Relaxed crystal structures

BaAl2O4 (I-4), relaxed in PBE:
{"group": "I-4", "cell": {"a": 5.446, "c": 7.711}, "sites": [["Ba", "2a", 0, 0, 0], ["Al", "2b", 0, 0, 0.5], ["Al", "2c", 0, 0.5, 0.25], ["O", "8g", 0.2487, 0.1076, 0.628]]}

CsAlTiO4 (F-43m), relaxed in PBE:
{"group": "F-43m", "cell": {"a": 8.285}, "sites": [["Cs", "4a", 0, 0, 0], ["Al", "4b", 0.5, 0.5, 0.5], ["Ti", "4c", 0.25, 0.25, 0.25], ["O", "16e", 0.3765, 0.3765, 0.3765]]}

CsAlGeO4 (I-4), relaxed in PBE:
{"group": "I-4", "cell": {"a": 5.71, "c": 8.058}, "sites": [["Cs", "2a", 0, 0, 0], ["Al", "2b", 0, 0, 0.5], ["Ge", "2c", 0, 0.5, 0.25], ["O", "8g", 0.2504, 0.0375, 0.6254]]}

CsPbAlO4 (I-4), relaxed in PBE:
{"group": "I-4", "cell": {"a": 6.018, "c": 8.331}, "sites": [["Cs", "2a", 0, 0, 0], ["Pb", "2b", 0, 0, 0.5], ["Al", "2c", 0, 0.5, 0.25], ["O", "8g", 0.2684, 0.1016, 0.6395]]}

CsTlTiO4 (I-4), relaxed in PBE:
{"group": "I-4", "cell": {"a": 6.208, "c": 8.382}, "sites": [["Cs", "2a", 0, 0, 0], ["Ti", "2b", 0, 0, 0.5], ["Tl", "2c", 0, 0.5, 0.25], ["O", "8g", 0.2193, 0.1058, 0.6228]]}

CsHgPO4 (I-4), relaxed in PBE:
{"group": "I-4", "cell": {"a": 5.957, "c": 7.748}, "sites": [["Cs", "2a", 0, 0, 0], ["P", "2b", 0, 0, 0.5], ["Hg", "2c", 0, 0.5, 0.25], ["O", "8g", 0.1828, 0.1169, 0.614]]}

LiBaTaSe4 (I-4), relaxed in PBE:
{"group": "I-4", "cell": {"a": 7.19, "c": 8.446}, "sites": [["Ba", "2a", 0, 0, 0], ["Ta", "2b", 0, 0, 0.5], ["Li", "2c", 0, 0.5, 0.25], ["Se", "8g", 0.1987, 0.1865, 0.6673]]}
